Relaxed structures from a DFT study of interstitial B at the coincidence interface of Al3Sc(111) with N-terminated WC-type TaN(0001)

They can include metastable forms and reference structures, such as a clean host or a free molecule. Learned potentials proposed many of the starting structures, and made any amorphous part.

A slab (Al54BN48Sc18Ta36), relaxed in r2SCAN with the first 36 atoms held:
157
Lattice="8.6688 5.0049 0 -8.6688 5.0049 0 0 0 34.59" pbc="T T F"
Ta 0 1.662 13.432
Ta -7.229 4.173 13.432
Ta -4.33 4.173 13.432
Ta -1.45 4.173 13.432
Ta 1.45 4.173 13.432
Ta 4.33 4.173 13.432
Ta 7.229 4.173 13.432
Ta -5.779 6.672 13.426
Ta -2.89 6.667 13.432
Ta 0 6.672 13.426
Ta 2.89 6.667 13.432
Ta 5.779 6.672 13.426
N -5.779 3.336 14.796
N 0 3.336 14.796
N 5.779 3.336 14.796
N -1.489 0.859 14.867
N 1.489 0.859 14.867
N -2.89 3.285 14.867
N 2.89 3.285 14.867
N -4.378 5.864 14.867
N -1.401 5.864 14.867
N 1.401 5.864 14.867
N 4.379 5.864 14.867
N 0 8.29 14.867
Al -4.363 2.518 16.003
Al -1.417 2.518 16.003
Al 1.417 2.518 16.003
Al 4.362 2.518 16.003
Al -5.779 4.972 16.003
Al 0 4.972 16.003
Al 5.779 4.972 16.003
Al -1.473 7.523 16.003
Al 1.473 7.523 16.003
Sc 0 -0.001 16.244
Sc -2.89 5.004 16.244
Sc 2.89 5.004 16.244
N -1.448 0.842 6.499
N 1.441 0.842 6.499
N -5.783 3.344 6.499
N -2.893 3.344 6.499
N -0.003 3.344 6.499
N 2.886 3.344 6.499
N 5.776 3.344 6.499
N -4.338 5.847 6.499
N -1.448 5.847 6.499
N 1.441 5.847 6.499
N 4.331 5.847 6.499
N -0.004 8.348 6.499
Ta 0.001 1.667 7.557
Ta -4.333 4.169 7.557
Ta -1.444 4.169 7.557
Ta 1.446 4.169 7.557
Ta 4.335 4.169 7.557
Ta -5.778 6.672 7.558
Ta -2.889 6.672 7.557
Ta 0.001 6.672 7.558
Ta 2.891 6.672 7.557
Ta 5.78 6.672 7.558
Ta -1.444 9.174 7.557
Ta 1.446 9.174 7.557
N -2.889 3.334 9.134
N 0.001 3.334 9.134
N 2.891 3.335 9.134
N -7.223 5.837 9.134
N -4.333 5.837 9.134
N -1.444 5.837 9.134
N 1.446 5.837 9.134
N 4.335 5.837 9.134
N 7.225 5.837 9.134
N -2.889 8.339 9.134
N 0.001 8.339 9.134
N 2.891 8.339 9.134
Ta -2.89 1.667 10.534
Ta 0 1.668 10.534
Ta 2.89 1.668 10.534
Ta -7.224 4.17 10.534
Ta -4.335 4.17 10.534
Ta -1.445 4.17 10.534
Ta 1.445 4.17 10.534
Ta 4.335 4.17 10.534
Ta 7.224 4.17 10.534
Ta -2.89 6.673 10.534
Ta 0 6.673 10.534
Ta 2.89 6.673 10.534
N -1.442 0.832 11.995
N -5.779 3.336 11.99
N -2.889 3.338 11.995
N 0 3.336 11.99
N 2.89 3.338 11.995
N -7.226 5.837 11.995
N -4.332 5.837 11.995
N -1.447 5.837 11.995
N 1.448 5.837 11.995
N 4.332 5.837 11.995
N -2.889 8.341 11.99
N 0 8.343 11.995
Sc -0.003 3.338 18.411
Sc 5.776 3.336 18.412
Sc 2.888 8.341 18.423
Al 1.47 0.85 18.526
Al -1.474 0.851 18.524
Al -2.894 3.307 18.527
Al 2.886 3.305 18.525
Al -4.363 5.855 18.529
Al -1.424 5.856 18.529
Al 1.417 5.856 18.528
Al 4.356 5.856 18.528
Al -0.001 8.31 18.524
Al -0.004 1.678 20.845
Al 7.214 4.17 20.844
Sc -2.897 1.673 20.869
Al -7.213 4.163 20.866
Al -4.346 4.165 20.875
Al -1.445 4.173 20.856
Al 1.438 4.172 20.856
Al 4.333 4.168 20.856
Sc -5.783 6.67 20.872
Al -2.893 6.679 20.856
Sc 0 6.679 20.871
Al 2.887 6.687 20.877
Sc -0.015 0.012 23.2
Al -1.451 2.517 23.215
Al 1.437 2.501 23.217
Sc -2.881 5.017 23.239
Al 0.005 5.014 23.231
Sc 2.885 4.993 23.24
Al 5.765 5.008 23.217
Al -4.336 7.5 23.229
Al -1.447 7.518 23.217
Al -4.362 2.52 23.264
Al -5.78 4.983 23.27
Al 1.465 7.524 23.267
Sc -0.008 3.333 25.519
Sc 5.781 3.353 25.52
Al -1.46 0.849 25.568
Al 1.377 0.807 25.612
Al -2.868 3.374 25.621
Al -4.276 5.834 25.635
Al 1.483 5.798 25.634
Al 4.316 5.812 25.621
Al -0.006 8.419 25.604
Al 2.885 3.315 25.664
Al -1.419 5.86 25.663
Sc -5.799 3.352 25.768
B 1.012 9.419 27.464
Sc -2.881 1.672 27.913
Sc -5.801 6.44 27.937
Sc 0.202 6.832 27.933
Al 0.001 1.546 27.973
Al 7.336 4.246 27.968
Al 1.451 4.009 28.092
Al 4.356 4.033 28.068
Al -1.306 4.235 28.062
Al -3.937 4.328 28.083
Al 2.961 6.266 28.081
Al -2.74 6.762 28.089
Al -6.285 3.641 28.903
